Relaxed structures from a DFT study of the reaction SiH2Cl* → SiHCl* + H* (decomposition of an adsorbed fragment; the group's H moves to a surface Ge atom that is three or more bonds from its site, and its Si atom bonds to a surface Ge atom that is three or more bonds from its site) at the two atoms of one dimer (Ge-SiH2Cl and Ge-Cl) on otherwise clean Si(001)-2×1, with its top layer of Ge

They can include metastable forms and reference structures, such as a clean host or a free molecule. Learned potentials proposed many of the starting structures, and made any amorphous part.

A slab (Cl2Ge16H34Si97), relaxed in r2SCAN+rVV10 with the first 64 atoms held:
149
Lattice="15.3748 0 0 0 15.3748 0 0 0 25" pbc="T T F"
H 1.922 0.789 6
H 5.766 0.789 6
H 9.609 0.789 6
H 13.453 0.789 6
H 1.922 3.055 6
H 5.766 3.055 6
H 9.609 3.055 6
H 13.453 3.055 6
H 1.922 4.633 6
H 5.766 4.633 6
H 9.609 4.633 6
H 13.453 4.633 6
H 1.922 6.899 6
H 5.766 6.899 6
H 9.609 6.899 6
H 13.453 6.899 6
H 1.922 8.476 6
H 5.766 8.476 6
H 9.609 8.476 6
H 13.453 8.476 6
H 1.922 10.742 6
H 5.766 10.742 6
H 9.609 10.742 6
H 13.453 10.742 6
H 1.922 12.32 6
H 5.766 12.32 6
H 9.609 12.32 6
H 13.453 12.32 6
H 1.922 14.586 6
H 5.766 14.586 6
H 9.609 14.586 6
H 13.453 14.586 6
Si 1.922 1.922 6.968
Si 5.766 1.922 6.968
Si 9.609 1.922 6.968
Si 13.453 1.922 6.968
Si 1.922 5.766 6.968
Si 5.766 5.766 6.968
Si 9.609 5.766 6.968
Si 13.453 5.766 6.968
Si 1.922 9.609 6.968
Si 5.766 9.609 6.968
Si 9.609 9.609 6.968
Si 13.453 9.609 6.968
Si 1.922 13.453 6.968
Si 5.766 13.453 6.968
Si 9.609 13.453 6.968
Si 13.453 13.453 6.968
Si 0 1.922 8.327
Si 3.844 1.922 8.327
Si 7.687 1.922 8.327
Si 11.531 1.922 8.327
Si 0 5.766 8.327
Si 3.844 5.766 8.327
Si 7.687 5.766 8.327
Si 11.531 5.766 8.327
Si 0 9.609 8.327
Si 3.844 9.609 8.327
Si 7.687 9.609 8.327
Si 11.531 9.609 8.327
Si 0 13.453 8.327
Si 3.844 13.453 8.327
Si 7.687 13.453 8.327
Si 11.531 13.453 8.327
Si 3.895 0 9.684
Si 7.678 0 9.688
Si 11.583 -0.001 9.686
Si 15.36 0 9.687
Si 3.86 3.844 9.686
Si 7.637 3.843 9.686
Si 11.543 3.843 9.683
Si 15.329 3.842 9.682
Si 3.893 7.686 9.687
Si 7.662 7.687 9.678
Si 11.574 7.686 9.682
Si 15.362 7.687 9.686
Si 3.859 11.531 9.684
Si 7.637 11.533 9.683
Si 11.548 11.534 9.679
Si 15.33 11.533 9.681
Si 1.946 0 10.965
Si 1.901 3.844 10.965
Si 9.588 3.843 10.967
Si 1.944 7.687 10.969
Si 9.618 7.683 10.952
Si 1.902 11.53 10.966
Si 9.592 11.538 10.955
Si 9.638 15.373 10.973
Si 5.79 0 11.119
Si 13.475 0 11.126
Si 5.743 3.848 11.125
Si 13.432 3.835 11.11
Si 5.785 7.685 11.126
Si 13.47 7.687 11.113
Si 5.742 11.528 11.121
Si 13.434 11.54 11.109
Si 1.922 1.922 12.302
Si 9.608 1.922 12.309
Si 1.917 5.764 12.306
Si 9.557 5.767 12.287
Si 1.92 9.611 12.307
Si 9.571 9.612 12.261
Si 9.604 13.448 12.311
Si 1.921 13.453 12.301
Si 5.761 1.921 12.513
Si 13.452 1.924 12.522
Si 5.774 5.764 12.531
Si 13.472 5.759 12.499
Si 5.773 9.611 12.519
Si 13.475 9.617 12.496
Si 5.761 13.453 12.514
Si 13.452 13.451 12.523
Si 11.447 5.766 13.723
Si 11.448 9.609 13.711
Si 3.769 1.794 13.795
Si 11.458 1.784 13.808
Si 7.754 2.045 13.793
Si 0.074 2.05 13.795
Si 0.072 5.632 13.805
Si 7.772 5.678 13.816
Si 3.77 5.894 13.793
Si 3.775 9.479 13.794
Si 0.075 9.738 13.804
Si 7.785 9.694 13.772
Si 0.075 13.321 13.796
Si 7.751 13.326 13.799
Si 3.768 13.582 13.794
Si 11.457 13.593 13.809
Ge 0.935 -0.002 14.604
Ge 8.614 -0.001 14.608
Ge 2.909 3.845 14.608
Ge 10.518 3.787 14.639
Ge 0.932 7.684 14.61
Ge 2.911 11.529 14.605
Ge 10.523 11.587 14.635
Ge 8.251 7.699 15.013
Ge 10.748 7.692 14.955
Ge 3.317 0 15.408
Ge 10.999 0.001 15.415
Ge 0.525 3.837 15.416
Ge 8.145 3.844 15.414
Ge 3.316 7.686 15.409
Ge 0.528 11.533 15.416
Ge 8.145 11.509 15.393
Cl 11.663 7.708 16.948
Si 7.573 8.003 17.269
H 6.204 8.574 17.293
H 8.514 8.91 17.963
Cl 7.527 6.219 18.298

A slab (Cl2Ge16H34Si97), relaxed in r2SCAN+rVV10 with the first 64 atoms held:
149
Lattice="15.3748 0 0 0 15.3748 0 0 0 25" pbc="T T F"
H 1.922 0.789 6
H 5.766 0.789 6
H 9.609 0.789 6
H 13.453 0.789 6
H 1.922 3.055 6
H 5.766 3.055 6
H 9.609 3.055 6
H 13.453 3.055 6
H 1.922 4.633 6
H 5.766 4.633 6
H 9.609 4.633 6
H 13.453 4.633 6
H 1.922 6.899 6
H 5.766 6.899 6
H 9.609 6.899 6
H 13.453 6.899 6
H 1.922 8.476 6
H 5.766 8.476 6
H 9.609 8.476 6
H 13.453 8.476 6
H 1.922 10.742 6
H 5.766 10.742 6
H 9.609 10.742 6
H 13.453 10.742 6
H 1.922 12.32 6
H 5.766 12.32 6
H 9.609 12.32 6
H 13.453 12.32 6
H 1.922 14.586 6
H 5.766 14.586 6
H 9.609 14.586 6
H 13.453 14.586 6
Si 1.922 1.922 6.968
Si 5.766 1.922 6.968
Si 9.609 1.922 6.968
Si 13.453 1.922 6.968
Si 1.922 5.766 6.968
Si 5.766 5.766 6.968
Si 9.609 5.766 6.968
Si 13.453 5.766 6.968
Si 1.922 9.609 6.968
Si 5.766 9.609 6.968
Si 9.609 9.609 6.968
Si 13.453 9.609 6.968
Si 1.922 13.453 6.968
Si 5.766 13.453 6.968
Si 9.609 13.453 6.968
Si 13.453 13.453 6.968
Si 0 1.922 8.327
Si 3.844 1.922 8.327
Si 7.687 1.922 8.327
Si 11.531 1.922 8.327
Si 0 5.766 8.327
Si 3.844 5.766 8.327
Si 7.687 5.766 8.327
Si 11.531 5.766 8.327
Si 0 9.609 8.327
Si 3.844 9.609 8.327
Si 7.687 9.609 8.327
Si 11.531 9.609 8.327
Si 0 13.453 8.327
Si 3.844 13.453 8.327
Si 7.687 13.453 8.327
Si 11.531 13.453 8.327
Si 3.859 0 9.688
Si 7.637 0.001 9.69
Si 11.537 0.002 9.692
Si 15.321 0 9.685
Si 3.89 3.84 9.68
Si 7.674 3.84 9.678
Si 11.587 3.839 9.68
Si 15.362 3.843 9.684
Si 3.856 7.689 9.683
Si 7.647 7.688 9.683
Si 11.559 7.691 9.676
Si 15.325 7.688 9.686
Si 3.889 11.532 9.683
Si 7.672 11.533 9.681
Si 11.577 11.531 9.687
Si 15.357 11.531 9.684
Si 9.633 3.833 10.949
Si 1.897 0 10.965
Si 9.579 0.01 10.985
Si 1.945 3.844 10.965
Si 1.9 7.687 10.968
Si 9.606 7.695 10.95
Si 1.94 11.531 10.964
Si 9.622 11.534 10.966
Si 5.744 0.001 11.128
Si 13.425 0.001 11.122
Si 5.786 3.829 11.105
Si 13.48 3.843 11.119
Si 5.747 7.688 11.109
Si 13.432 7.688 11.126
Si 5.787 11.537 11.113
Si 13.474 11.53 11.123
Si 9.67 5.761 12.246
Si 1.921 1.922 12.302
Si 9.605 1.938 12.327
Si 1.926 5.765 12.306
Si 1.916 9.61 12.303
Si 9.637 9.611 12.29
Si 1.92 13.453 12.301
Si 9.612 13.452 12.311
Si 5.769 1.924 12.528
Si 13.45 1.923 12.518
Si 5.746 5.755 12.483
Si 13.452 5.761 12.517
Si 5.745 9.612 12.503
Si 13.444 9.613 12.525
Si 5.766 13.45 12.522
Si 13.452 13.453 12.517
Si 7.79 5.78 13.656
Si 0.072 1.793 13.794
Si 7.757 1.801 13.829
Si 3.768 2.053 13.795
Si 11.462 2.067 13.809
Si 3.776 5.632 13.8
Si 11.45 5.633 13.777
Si 0.073 5.892 13.794
Si 0.068 9.476 13.798
Si 7.756 9.579 13.752
Si 3.763 9.74 13.796
Si 11.438 9.727 13.794
Si 3.768 13.323 13.795
Si 11.46 13.329 13.804
Si 0.073 13.579 13.794
Si 7.76 13.585 13.806
Ge 2.906 0.001 14.603
Ge 10.602 0.011 14.606
Ge 0.935 3.843 14.607
Ge 2.909 7.684 14.603
Ge 0.931 11.527 14.607
Ge 8.686 11.576 14.642
Ge 8.664 3.827 14.682
Ge 10.912 7.672 14.904
Ge 8.412 7.649 14.997
Ge 0.525 -0.001 15.407
Ge 3.321 3.841 15.415
Ge 11.068 3.865 15.438
Ge 0.526 7.683 15.413
Ge 3.316 11.533 15.411
Ge 11.063 11.524 15.425
Ge 8.22 15.372 15.413
Cl 11.623 7.658 16.982
Si 7.449 7.191 17.114
H 6.01 7.551 17.144
Cl 7.537 5.125 17.384
H 8.158 7.798 18.26

A slab (Cl2Ge16H36Si97), relaxed in r2SCAN+rVV10 with the first 64 atoms held:
151
Lattice="15.3748 0 0 0 15.3748 0 0 0 25" pbc="T T F"
H 1.922 0.789 6
H 5.766 0.789 6
H 9.609 0.789 6
H 13.453 0.789 6
H 1.922 3.055 6
H 5.766 3.055 6
H 9.609 3.055 6
H 13.453 3.055 6
H 1.922 4.633 6
H 5.766 4.633 6
H 9.609 4.633 6
H 13.453 4.633 6
H 1.922 6.899 6
H 5.766 6.899 6
H 9.609 6.899 6
H 13.453 6.899 6
H 1.922 8.476 6
H 5.766 8.476 6
H 9.609 8.476 6
H 13.453 8.476 6
H 1.922 10.742 6
H 5.766 10.742 6
H 9.609 10.742 6
H 13.453 10.742 6
H 1.922 12.32 6
H 5.766 12.32 6
H 9.609 12.32 6
H 13.453 12.32 6
H 1.922 14.586 6
H 5.766 14.586 6
H 9.609 14.586 6
H 13.453 14.586 6
Si 1.922 1.922 6.968
Si 5.766 1.922 6.968
Si 9.609 1.922 6.968
Si 13.453 1.922 6.968
Si 1.922 5.766 6.968
Si 5.766 5.766 6.968
Si 9.609 5.766 6.968
Si 13.453 5.766 6.968
Si 1.922 9.609 6.968
Si 5.766 9.609 6.968
Si 9.609 9.609 6.968
Si 13.453 9.609 6.968
Si 1.922 13.453 6.968
Si 5.766 13.453 6.968
Si 9.609 13.453 6.968
Si 13.453 13.453 6.968
Si 0 1.922 8.327
Si 3.844 1.922 8.327
Si 7.687 1.922 8.327
Si 11.531 1.922 8.327
Si 0 5.766 8.327
Si 3.844 5.766 8.327
Si 7.687 5.766 8.327
Si 11.531 5.766 8.327
Si 0 9.609 8.327
Si 3.844 9.609 8.327
Si 7.687 9.609 8.327
Si 11.531 9.609 8.327
Si 0 13.453 8.327
Si 3.844 13.453 8.327
Si 7.687 13.453 8.327
Si 11.531 13.453 8.327
Si 3.889 3.842 9.685
Si 7.667 3.843 9.683
Si 11.569 3.843 9.687
Si 15.359 3.841 9.68
Si 3.867 7.689 9.68
Si 7.645 7.687 9.687
Si 11.554 7.688 9.681
Si 15.335 7.689 9.681
Si 3.887 11.533 9.684
Si 7.669 11.534 9.684
Si 11.573 11.533 9.687
Si 15.356 11.535 9.683
Si 3.856 15.373 9.687
Si 7.638 15.373 9.685
Si 11.548 15.371 9.684
Si 15.33 15.372 9.683
Si 1.898 0 10.973
Si 1.937 3.843 10.964
Si 9.618 3.842 10.971
Si 1.911 7.689 10.958
Si 9.601 7.684 10.963
Si 1.936 11.533 10.964
Si 9.622 11.536 10.97
Si 9.591 15.367 10.963
Si 5.784 3.842 11.121
Si 13.472 3.839 11.11
Si 5.75 7.691 11.12
Si 13.443 7.695 11.114
Si 5.783 11.534 11.117
Si 13.472 11.538 11.119
Si 5.742 15.371 11.12
Si 13.438 15.365 11.115
Si 1.929 1.925 12.309
Si 9.591 1.909 12.289
Si 1.959 5.765 12.281
Si 9.622 5.765 12.296
Si 1.957 9.612 12.282
Si 9.638 9.611 12.284
Si 1.926 13.45 12.31
Si 9.613 13.455 12.32
Si 5.767 1.915 12.516
Si 13.477 1.913 12.5
Si 5.733 5.768 12.514
Si 13.457 5.765 12.497
Si 5.737 9.618 12.516
Si 13.437 9.619 12.512
Si 5.769 13.451 12.52
Si 13.453 13.454 12.529
Si 11.47 1.966 13.742
Si 0.092 5.801 13.745
Si 7.756 5.821 13.742
Si 0.086 9.576 13.743
Si 7.765 9.589 13.744
Si 0.082 1.783 13.806
Si 7.768 1.765 13.777
Si 3.779 2.049 13.8
Si 3.742 5.682 13.8
Si 11.461 5.734 13.764
Si 3.742 9.695 13.8
Si 11.437 9.739 13.785
Si 3.777 13.325 13.802
Si 11.459 13.332 13.821
Si 0.077 13.589 13.808
Si 7.757 13.6 13.814
Ge 2.916 0 14.609
Ge 1.003 3.798 14.631
Ge 1 11.575 14.634
Ge 8.687 11.587 14.632
Ge 10.563 15.358 14.664
Ge 8.472 3.803 14.772
Ge 10.902 7.725 14.947
Ge 0.754 7.69 15.048
Ge 3.243 7.688 14.997
Ge 10.941 3.83 15.131
Ge 8.405 7.701 15.06
Ge 0.533 -0.001 15.418
Ge 8.172 0.014 15.441
Ge 3.379 3.857 15.406
Ge 3.376 11.517 15.406
Ge 11.063 11.523 15.423
H 3.752 7.688 16.447
H 0.142 7.687 16.452
H 7.851 7.709 16.487
Cl 11.773 7.715 16.956
Cl 8.113 3.81 17.107
Si 10.416 3.25 17.464
H 10.665 4.641 18.011

A slab (Cl2Ge16H34Si97), relaxed in r2SCAN+rVV10 with the first 64 atoms held:
149
Lattice="15.3748 0 0 0 15.3748 0 0 0 25" pbc="T T F"
H 1.922 0.789 6
H 5.766 0.789 6
H 9.609 0.789 6
H 13.453 0.789 6
H 1.922 3.055 6
H 5.766 3.055 6
H 9.609 3.055 6
H 13.453 3.055 6
H 1.922 4.633 6
H 5.766 4.633 6
H 9.609 4.633 6
H 13.453 4.633 6
H 1.922 6.899 6
H 5.766 6.899 6
H 9.609 6.899 6
H 13.453 6.899 6
H 1.922 8.476 6
H 5.766 8.476 6
H 9.609 8.476 6
H 13.453 8.476 6
H 1.922 10.742 6
H 5.766 10.742 6
H 9.609 10.742 6
H 13.453 10.742 6
H 1.922 12.32 6
H 5.766 12.32 6
H 9.609 12.32 6
H 13.453 12.32 6
H 1.922 14.586 6
H 5.766 14.586 6
H 9.609 14.586 6
H 13.453 14.586 6
Si 1.922 1.922 6.968
Si 5.766 1.922 6.968
Si 9.609 1.922 6.968
Si 13.453 1.922 6.968
Si 1.922 5.766 6.968
Si 5.766 5.766 6.968
Si 9.609 5.766 6.968
Si 13.453 5.766 6.968
Si 1.922 9.609 6.968
Si 5.766 9.609 6.968
Si 9.609 9.609 6.968
Si 13.453 9.609 6.968
Si 1.922 13.453 6.968
Si 5.766 13.453 6.968
Si 9.609 13.453 6.968
Si 13.453 13.453 6.968
Si 0 1.922 8.327
Si 3.844 1.922 8.327
Si 7.687 1.922 8.327
Si 11.531 1.922 8.327
Si 0 5.766 8.327
Si 3.844 5.766 8.327
Si 7.687 5.766 8.327
Si 11.531 5.766 8.327
Si 0 9.609 8.327
Si 3.844 9.609 8.327
Si 7.687 9.609 8.327
Si 11.531 9.609 8.327
Si 0 13.453 8.327
Si 3.844 13.453 8.327
Si 7.687 13.453 8.327
Si 11.531 13.453 8.327
Si 3.857 -0.002 9.684
Si 3.888 3.842 9.684
Si 7.669 3.844 9.683
Si 11.568 3.843 9.687
Si 15.362 3.842 9.681
Si 3.861 7.689 9.682
Si 7.644 7.687 9.687
Si 11.55 7.688 9.682
Si 15.335 7.689 9.683
Si 3.886 11.533 9.683
Si 7.672 11.534 9.684
Si 11.572 11.533 9.687
Si 15.359 11.534 9.684
Si 7.639 15.373 9.684
Si 11.549 15.371 9.683
Si 15.331 15.372 9.682
Si 1.901 0 10.969
Si 1.938 3.846 10.968
Si 9.617 3.844 10.975
Si 1.907 7.689 10.968
Si 9.598 7.685 10.968
Si 1.937 11.53 10.968
Si 9.623 11.535 10.974
Si 9.592 15.368 10.961
Si 5.785 3.838 11.117
Si 13.473 3.835 11.106
Si 5.747 7.691 11.118
Si 13.441 7.694 11.112
Si 5.785 11.537 11.113
Si 13.472 11.541 11.115
Si 5.742 15.371 11.118
Si 13.438 15.364 11.113
Si 1.93 1.923 12.305
Si 9.592 1.908 12.288
Si 1.962 5.768 12.296
Si 9.626 5.771 12.304
Si 1.96 9.609 12.297
Si 9.642 9.607 12.296
Si 1.927 13.452 12.307
Si 9.613 13.458 12.319
Si 5.767 1.913 12.514
Si 13.477 1.911 12.499
Si 5.732 5.764 12.507
Si 13.454 5.761 12.49
Si 5.735 9.62 12.509
Si 13.433 9.621 12.506
Si 5.769 13.452 12.517
Si 13.454 13.454 12.528
Si 11.47 1.964 13.741
Si 7.745 5.821 13.741
Si 0.07 9.579 13.749
Si 7.751 9.586 13.748
Si 0.084 1.781 13.801
Si 7.768 1.763 13.775
Si 3.779 2.049 13.797
Si 3.753 5.671 13.804
Si 11.468 5.726 13.767
Si 0.077 5.799 13.75
Si 3.753 9.705 13.804
Si 11.446 9.748 13.789
Si 3.777 13.324 13.799
Si 11.46 13.33 13.82
Si 0.079 13.59 13.803
Si 7.757 13.603 13.809
Ge 2.917 -0.001 14.605
Ge 0.997 3.799 14.629
Ge 0.995 11.574 14.63
Ge 8.68 11.585 14.625
Ge 10.563 15.355 14.664
Ge 8.47 3.803 14.767
Ge 10.939 7.725 14.945
Ge 0.776 7.69 15.03
Ge 3.287 7.688 14.993
Ge 10.939 3.824 15.133
Ge 8.422 7.7 15.053
Ge 0.535 -0.001 15.414
Ge 8.171 0.013 15.439
Ge 3.376 3.851 15.409
Ge 3.373 11.522 15.41
Ge 11.056 11.527 15.427
H 3.779 7.688 16.448
Cl 11.817 7.711 16.949
Cl 8.115 3.805 17.106
Si 10.412 3.244 17.466
H 10.664 4.634 18.013

A slab (Cl2Ge16H34Si97), relaxed in r2SCAN+rVV10 with the first 64 atoms held:
149
Lattice="15.3748 0 0 0 15.3748 0 0 0 25" pbc="T T F"
H 1.922 0.789 6
H 5.766 0.789 6
H 9.609 0.789 6
H 13.453 0.789 6
H 1.922 3.055 6
H 5.766 3.055 6
H 9.609 3.055 6
H 13.453 3.055 6
H 1.922 4.633 6
H 5.766 4.633 6
H 9.609 4.633 6
H 13.453 4.633 6
H 1.922 6.899 6
H 5.766 6.899 6
H 9.609 6.899 6
H 13.453 6.899 6
H 1.922 8.476 6
H 5.766 8.476 6
H 9.609 8.476 6
H 13.453 8.476 6
H 1.922 10.742 6
H 5.766 10.742 6
H 9.609 10.742 6
H 13.453 10.742 6
H 1.922 12.32 6
H 5.766 12.32 6
H 9.609 12.32 6
H 13.453 12.32 6
H 1.922 14.586 6
H 5.766 14.586 6
H 9.609 14.586 6
H 13.453 14.586 6
Si 1.922 1.922 6.968
Si 5.766 1.922 6.968
Si 9.609 1.922 6.968
Si 13.453 1.922 6.968
Si 1.922 5.766 6.968
Si 5.766 5.766 6.968
Si 9.609 5.766 6.968
Si 13.453 5.766 6.968
Si 1.922 9.609 6.968
Si 5.766 9.609 6.968
Si 9.609 9.609 6.968
Si 13.453 9.609 6.968
Si 1.922 13.453 6.968
Si 5.766 13.453 6.968
Si 9.609 13.453 6.968
Si 13.453 13.453 6.968
Si 0 1.922 8.327
Si 3.844 1.922 8.327
Si 7.687 1.922 8.327
Si 11.531 1.922 8.327
Si 0 5.766 8.327
Si 3.844 5.766 8.327
Si 7.687 5.766 8.327
Si 11.531 5.766 8.327
Si 0 9.609 8.327
Si 3.844 9.609 8.327
Si 7.687 9.609 8.327
Si 11.531 9.609 8.327
Si 0 13.453 8.327
Si 3.844 13.453 8.327
Si 7.687 13.453 8.327
Si 11.531 13.453 8.327
Si 3.868 0.005 9.693
Si 7.645 -0.001 9.7
Si 11.527 0.006 9.699
Si 15.328 0.005 9.681
Si 3.89 3.836 9.676
Si 7.679 3.836 9.683
Si 11.594 3.831 9.676
Si 15.364 3.842 9.687
Si 3.859 7.692 9.676
Si 7.653 7.694 9.685
Si 11.574 7.701 9.664
Si 15.341 7.687 9.678
Si 3.885 11.529 9.688
Si 7.649 11.53 9.677
Si 11.548 11.524 9.697
Si 15.351 11.531 9.683
Si 9.649 3.799 10.946
Si 9.633 7.696 10.936
Si 1.901 0.005 10.963
Si 9.583 0.03 11.023
Si 1.949 3.844 10.967
Si 1.909 7.682 10.966
Si 1.931 11.531 10.966
Si 9.581 11.509 10.982
Si 5.752 0.02 11.144
Si 13.428 0.028 11.108
Si 5.779 3.821 11.1
Si 13.481 3.844 11.122
Si 5.742 7.691 11.1
Si 13.45 7.674 11.102
Si 5.778 11.532 11.131
Si 13.455 11.531 11.113
Si 9.723 5.751 12.176
Si 1.913 1.922 12.305
Si 1.943 5.764 12.31
Si 1.907 9.607 12.299
Si 9.529 9.588 12.33
Si 9.527 13.433 12.305
Si 1.913 13.456 12.296
Si 9.55 1.948 12.403
Si 5.762 5.755 12.447
Si 13.431 1.932 12.536
Si 13.466 5.767 12.513
Si 5.737 9.594 12.522
Si 13.478 9.599 12.492
Si 5.749 13.462 12.52
Si 13.485 13.47 12.48
Si 5.785 1.941 12.565
Si 7.853 5.746 13.494
Si 11.456 5.628 13.745
Si 11.46 9.552 13.73
Si 11.478 13.55 13.728
Si 0.064 1.797 13.796
Si 3.764 2.061 13.796
Si 11.448 2.141 13.847
Si 3.806 5.633 13.794
Si 0.085 5.893 13.788
Si 0.072 9.463 13.807
Si 3.747 9.736 13.791
Si 3.754 13.332 13.791
Si 0.075 13.592 13.798
Si 7.728 13.581 13.814
Si 7.744 1.942 13.937
Si 7.701 9.517 13.857
Ge 2.902 0.012 14.607
Ge 10.472 0.144 14.646
Ge 0.938 3.845 14.608
Ge 2.918 7.673 14.603
Ge 0.918 11.528 14.599
Ge 10.642 11.56 14.633
Ge 10.792 7.587 14.938
Ge 8.442 4.008 15.039
Ge 8.177 11.557 15.013
Ge 8.299 7.502 15.066
Ge 0.518 0.009 15.414
Ge 8.113 0.018 15.421
Ge 3.323 3.849 15.411
Ge 10.988 3.934 15.43
Ge 0.532 7.669 15.422
Ge 3.299 11.535 15.402
H 5.971 5.761 16.232
Si 7.444 5.702 16.475
H 7.925 11.566 16.525
Cl 11.669 7.683 16.944
Cl 7.715 5.756 18.518

A slab (Cl2Ge16H34Si97), relaxed in r2SCAN+rVV10 with the first 64 atoms held:
149
Lattice="15.3748 0 0 0 15.3748 0 0 0 25" pbc="T T F"
H 1.922 0.789 6
H 5.766 0.789 6
H 9.609 0.789 6
H 13.453 0.789 6
H 1.922 3.055 6
H 5.766 3.055 6
H 9.609 3.055 6
H 13.453 3.055 6
H 1.922 4.633 6
H 5.766 4.633 6
H 9.609 4.633 6
H 13.453 4.633 6
H 1.922 6.899 6
H 5.766 6.899 6
H 9.609 6.899 6
H 13.453 6.899 6
H 1.922 8.476 6
H 5.766 8.476 6
H 9.609 8.476 6
H 13.453 8.476 6
H 1.922 10.742 6
H 5.766 10.742 6
H 9.609 10.742 6
H 13.453 10.742 6
H 1.922 12.32 6
H 5.766 12.32 6
H 9.609 12.32 6
H 13.453 12.32 6
H 1.922 14.586 6
H 5.766 14.586 6
H 9.609 14.586 6
H 13.453 14.586 6
Si 1.922 1.922 6.968
Si 5.766 1.922 6.968
Si 9.609 1.922 6.968
Si 13.453 1.922 6.968
Si 1.922 5.766 6.968
Si 5.766 5.766 6.968
Si 9.609 5.766 6.968
Si 13.453 5.766 6.968
Si 1.922 9.609 6.968
Si 5.766 9.609 6.968
Si 9.609 9.609 6.968
Si 13.453 9.609 6.968
Si 1.922 13.453 6.968
Si 5.766 13.453 6.968
Si 9.609 13.453 6.968
Si 13.453 13.453 6.968
Si 0 1.922 8.327
Si 3.844 1.922 8.327
Si 7.687 1.922 8.327
Si 11.531 1.922 8.327
Si 0 5.766 8.327
Si 3.844 5.766 8.327
Si 7.687 5.766 8.327
Si 11.531 5.766 8.327
Si 0 9.609 8.327
Si 3.844 9.609 8.327
Si 7.687 9.609 8.327
Si 11.531 9.609 8.327
Si 0 13.453 8.327
Si 3.844 13.453 8.327
Si 7.687 13.453 8.327
Si 11.531 13.453 8.327
Si 15.313 -0.001 9.693
Si 3.891 3.849 9.694
Si 7.668 3.843 9.681
Si 11.545 3.847 9.692
Si 15.342 3.844 9.686
Si 3.883 7.682 9.668
Si 7.66 7.684 9.679
Si 11.565 7.673 9.661
Si 15.338 7.685 9.682
Si 3.89 11.535 9.682
Si 7.678 11.538 9.675
Si 11.58 11.546 9.665
Si 15.357 11.534 9.682
Si 3.864 15.371 9.705
Si 7.644 15.372 9.697
Si 11.52 15.37 9.704
Si 1.93 7.689 10.941
Si 9.625 7.668 10.935
Si 9.64 11.572 10.937
Si 1.888 -0.001 10.978
Si 1.924 3.84 10.967
Si 9.596 3.856 10.997
Si 1.936 11.536 10.968
Si 9.569 15.345 11.02
Si 5.796 3.84 11.128
Si 13.449 3.829 11.113
Si 5.761 7.68 11.105
Si 13.443 7.683 11.104
Si 5.787 11.554 11.1
Si 13.469 11.553 11.098
Si 5.758 15.358 11.15
Si 13.416 15.369 11.133
Si 9.734 9.62 12.162
Si 1.92 1.926 12.322
Si 9.601 1.924 12.317
Si 1.979 5.783 12.285
Si 9.595 5.788 12.333
Si 2.017 9.594 12.288
Si 1.92 13.449 12.328
Si 5.793 9.623 12.448
Si 9.559 13.421 12.379
Si 5.786 1.92 12.529
Si 13.418 1.921 12.531
Si 5.781 5.766 12.524
Si 13.367 5.757 12.493
Si 13.401 9.623 12.464
Si 13.408 13.446 12.535
Si 5.814 13.435 12.566
Si 7.881 9.625 13.498
Si 0.022 5.724 13.71
Si 0.043 9.67 13.688
Si 0.047 1.781 13.805
Si 7.769 1.779 13.829
Si 3.784 2.04 13.798
Si 11.429 2.035 13.823
Si 3.785 5.652 13.788
Si 11.398 5.661 13.825
Si 3.835 9.725 13.786
Si 11.439 9.763 13.757
Si 3.792 13.321 13.799
Si 11.427 13.273 13.841
Si 0.042 13.595 13.805
Si 7.744 5.868 13.864
Si 7.775 13.437 13.933
Ge 1.03 3.768 14.632
Ge 0.923 7.701 14.606
Ge 1.047 11.617 14.631
Ge 10.576 15.337 14.617
Ge 2.923 15.365 14.612
Ge 8.666 3.815 14.672
Ge 10.892 7.741 14.9
Ge 3.393 7.693 14.964
Ge 8.474 11.367 15.039
Ge 8.391 7.877 15.066
Ge 0.534 0 15.403
Ge 11.047 3.846 15.442
Ge 3.399 3.85 15.413
Ge 3.418 11.516 15.417
Ge 8.211 15.343 15.424
Ge 11.017 11.468 15.45
H 5.999 9.582 16.161
H 3.632 7.688 16.479
Si 7.465 9.657 16.454
Cl 11.774 7.762 16.913
Cl 7.648 9.611 18.51
